Relaxed structures: R-3m LiCoO2(10-14) on P312 SrGeTeO6(11-20)

3 cells of LiCoO2(10-14) on 1 of SrGeTeO6(11-20), with [20-2-1] along [0001]; the film is strained by +4.4% and −4.3% in the plane and +0.4% along its normal. The learned potential PET-MAD placed the film on the substrate, for up to three pairs of terminations. DFT then relaxed up to 6 Å on each side of the interface, with the rest of the substrate held and the rest of the film rigid, and the same atoms of each slab alone.

The interface (27 Co, 8 Ge, 27 Li, 102 O, 8 Sr and 8 Te atoms), relaxed in r2SCAN+rVV10:
180
Lattice="5.3973 0 0 0 8.7767 0 0 0 51.2" pbc="T T F"
O 3.788 6.067 6.884
O 3.788 2.665 6.971
O 4.374 8.753 7.724
Sr 5.305 4.234 7.946
O 1.926 0.047 8.023
Ge 3.187 1.461 7.987
Te 3.145 7.31 8.034
O 1.681 2.544 8.87
O 1.727 6.219 8.859
O 3.883 1.658 9.688
O 3.917 7.04 9.744
O 3.716 4.399 9.86
Sr 0.233 0.004 10.205
Te 2.647 2.912 10.498
Ge 2.661 5.836 10.518
O 1.507 4.414 10.994
O 1.619 7.112 11.428
O 1.593 1.637 11.492
O 3.685 2.79 12.127
O 3.696 5.949 12.103
O 3.773 0.013 12.44
Ge 2.699 1.463 13.045
Sr 0 4.388 13.045
Te 2.699 7.314 13.045
O 1.624 0.013 13.65
O 1.624 2.712 13.998
O 1.624 6.052 14.02
O 3.773 1.664 14.603
O 3.773 7.1 14.625
O 3.773 4.401 14.973
Sr 0 0 15.578
Te 2.699 2.926 15.578
Ge 2.699 5.851 15.578
O 1.624 4.401 16.183
O 1.624 7.1 16.531
O 1.624 1.664 16.554
O 3.773 6.052 17.136
O 3.773 2.712 17.159
O 3.773 0.013 17.507
Ge 2.699 1.463 18.112
Sr 0 4.388 18.112
Te 2.699 7.314 18.112
O 1.624 0.013 18.717
O 1.624 2.712 19.065
O 1.624 6.052 19.088
O 3.773 1.664 19.67
O 3.773 7.1 19.692
O 3.773 4.401 20.041
Sr 0 0 20.645
Te 2.699 2.926 20.645
Ge 2.699 5.851 20.645
O 1.624 4.401 21.25
O 1.672 1.611 21.603
O 1.671 7.14 21.569
O 3.802 2.689 22.228
O 3.794 6.05 22.199
O 3.869 0.001 22.732
Ge 2.718 1.472 23.175
Te 2.698 7.28 23.193
Sr 5.269 4.392 23.326
O 1.639 0.025 23.733
O 1.616 2.779 24.005
O 1.582 5.991 24.057
O 3.734 1.79 24.809
O 3.708 6.967 24.822
O 3.62 4.43 25.431
Sr 5.256 8.734 25.394
Te 2.461 2.913 25.722
Ge 2.431 5.925 25.801
O 1.259 4.399 26.241
O 1.392 1.509 26.34
O 1.407 7.258 26.339
O 2.937 2.922 27.707
Li 4.479 4.468 27.737
O 2.918 5.856 27.719
O 2.953 0.01 28.112
Co 1.62 4.406 28.122
Co 1.676 7.335 28.145
Co 1.671 1.443 28.162
Li 4.307 7.337 28.333
O 0.439 0.01 28.355
Li 4.337 1.411 28.356
O 0.423 2.944 28.362
O 0.428 5.845 28.367
O 1.715 4.396 30.043
O 1.691 1.48 30.092
O 1.688 7.31 30.106
Co 0.427 0.004 30.23
Co 0.429 2.941 30.22
Co 0.428 5.852 30.223
Li 3.081 8.774 30.179
O 4.569 1.484 30.331
Li 3.109 2.967 30.329
O 4.573 4.394 30.341
Li 3.104 5.827 30.298
O 4.57 7.307 30.33
O 0.36 0.007 32.14
O 0.368 2.934 32.145
O 0.366 5.856 32.147
Li 1.797 1.462 32.23
Co 4.503 1.47 32.233
Co 4.508 4.396 32.234
Li 1.8 7.324 32.218
Co 4.502 7.32 32.233
O 3.251 0.007 32.32
O 3.248 2.934 32.322
Li 1.784 4.397 32.273
O 3.249 5.855 32.321
O 4.423 1.472 34.139
O 4.423 4.398 34.139
O 4.423 7.324 34.139
Li 0.474 0.008 34.227
Co 3.173 0.006 34.226
Li 0.474 2.933 34.227
Co 3.173 2.932 34.226
Li 0.474 5.859 34.227
Co 3.173 5.857 34.226
O 1.923 1.464 34.313
O 1.923 4.39 34.313
O 1.923 7.316 34.313
O 3.09 0.01 36.135
O 3.09 2.935 36.135
O 3.09 5.861 36.135
Co 1.84 1.469 36.221
Li 4.539 1.47 36.222
Co 1.84 4.394 36.221
Li 4.539 4.396 36.222
Co 1.84 7.32 36.221
Li 4.539 7.322 36.222
O 0.59 0.002 36.308
O 0.59 2.927 36.308
O 0.59 5.853 36.308
O 1.757 1.472 38.13
O 1.757 4.398 38.13
O 1.757 7.324 38.13
Co 0.507 0.006 38.217
Li 3.206 0.008 38.217
Co 0.507 2.932 38.217
Li 3.206 2.933 38.217
Co 0.507 5.857 38.217
Li 3.206 5.859 38.217
O 4.655 1.464 38.303
O 4.655 4.39 38.303
O 4.655 7.316 38.303
O 0.424 0.01 40.125
O 0.424 2.935 40.125
O 0.424 5.861 40.125
Li 1.873 1.47 40.213
Co 4.572 1.469 40.212
Li 1.873 4.396 40.213
Co 4.572 4.394 40.212
Li 1.873 7.322 40.213
Co 4.572 7.32 40.212
O 3.322 0.002 40.299
O 3.322 2.927 40.299
O 3.322 5.853 40.299
O 4.492 1.468 42.113
O 4.492 4.393 42.113
O 4.492 7.319 42.113
Co 3.252 0.004 42.219
Co 3.252 2.929 42.219
Co 3.252 5.855 42.219
Li 0.506 0.008 42.263
O 2.011 1.466 42.339
Li 0.506 2.934 42.263
O 2.011 4.392 42.339
Li 0.506 5.859 42.263
O 2.011 7.317 42.339
O 3.173 0.003 44.128
O 3.173 2.929 44.128
O 3.173 5.854 44.128
Co 1.894 1.467 44.159
Co 1.894 4.392 44.159
Co 1.894 7.318 44.159
O 0.699 0.004 44.276
Li 4.668 1.472 44.279
O 0.699 2.93 44.276
Li 4.668 4.397 44.279
O 0.699 5.855 44.276
Li 4.668 7.323 44.279

The strained slab of R-3m LiCoO2(10-14) alone (27 Co, 27 Li and 54 O atoms), relaxed in r2SCAN+rVV10:
108
Lattice="5.3973 0 0 0 8.7767 0 0 0 30.24" pbc="T T F"
O 2.998 0.006 7.071
Li 4.423 1.472 7.102
O 2.998 2.932 7.071
Li 4.423 4.397 7.101
O 2.998 5.857 7.071
Li 4.423 7.324 7.102
O 0.526 0.006 7.223
Co 1.806 1.469 7.182
O 0.526 2.931 7.223
Co 1.806 4.394 7.182
O 0.526 5.857 7.223
Co 1.806 7.32 7.182
O 1.683 1.469 9.018
O 1.683 4.394 9.018
O 1.683 7.32 9.018
Co 0.445 0.006 9.125
Li 3.175 0.007 9.083
Co 0.445 2.932 9.125
Li 3.175 2.933 9.083
Co 0.445 5.857 9.125
Li 3.175 5.858 9.083
O 4.597 1.469 9.231
O 4.597 4.394 9.231
O 4.596 7.32 9.231
O 0.374 0.006 11.043
O 0.374 2.932 11.043
O 0.374 5.857 11.043
Co 4.517 1.469 11.128
Co 4.517 4.394 11.128
Co 4.517 7.32 11.128
O 3.263 0.006 11.217
Li 1.816 1.469 11.153
O 3.263 2.931 11.217
Li 1.815 4.395 11.153
O 3.264 5.857 11.217
Li 1.816 7.32 11.152
O 4.438 1.471 13.037
O 4.438 4.397 13.037
O 4.438 7.323 13.037
Li 0.489 0.007 13.124
Co 3.188 0.005 13.124
Li 0.489 2.932 13.124
Co 3.188 2.93 13.124
Li 0.489 5.858 13.124
Co 3.188 5.856 13.124
O 1.938 1.463 13.21
O 1.938 4.389 13.21
O 1.938 7.314 13.21
O 3.105 0.009 15.032
O 3.105 2.934 15.032
O 3.105 5.86 15.032
Co 1.856 1.468 15.119
Li 4.554 1.469 15.12
Co 1.856 4.393 15.119
Li 4.554 4.395 15.12
Co 1.856 7.319 15.119
Li 4.554 7.321 15.12
O 0.606 0.001 15.206
O 0.606 2.926 15.206
O 0.606 5.852 15.206
O 1.773 1.471 17.028
O 1.773 4.397 17.028
O 1.773 7.323 17.028
Co 0.523 0.005 17.114
Li 3.221 0.007 17.115
Co 0.523 2.93 17.114
Li 3.221 2.932 17.115
Co 0.523 5.856 17.114
Li 3.221 5.858 17.115
O 4.67 1.463 17.201
O 4.67 4.389 17.201
O 4.67 7.314 17.201
O 0.44 0.009 19.023
O 0.44 2.934 19.023
O 0.44 5.86 19.023
Li 1.889 1.469 19.11
Co 4.588 1.468 19.11
Li 1.889 4.395 19.11
Co 4.588 4.393 19.11
Li 1.889 7.321 19.11
Co 4.588 7.319 19.11
O 3.338 0.001 19.197
O 3.338 2.926 19.197
O 3.338 5.852 19.197
O 4.508 1.466 21.011
O 4.508 4.392 21.011
O 4.508 7.318 21.011
Co 3.267 0.003 21.117
Co 3.267 2.928 21.117
Co 3.267 5.854 21.117
Li 0.522 0.007 21.161
O 2.027 1.465 21.237
Li 0.522 2.933 21.161
O 2.027 4.391 21.237
Li 0.522 5.858 21.161
O 2.027 7.316 21.237
O 3.189 0.002 23.026
O 3.189 2.928 23.026
O 3.189 5.853 23.026
Co 1.91 1.466 23.057
Co 1.91 4.391 23.057
Co 1.91 7.317 23.057
O 0.715 0.003 23.174
Li 4.683 1.471 23.177
O 0.715 2.929 23.174
Li 4.683 4.396 23.177
O 0.715 5.854 23.174
Li 4.683 7.322 23.177
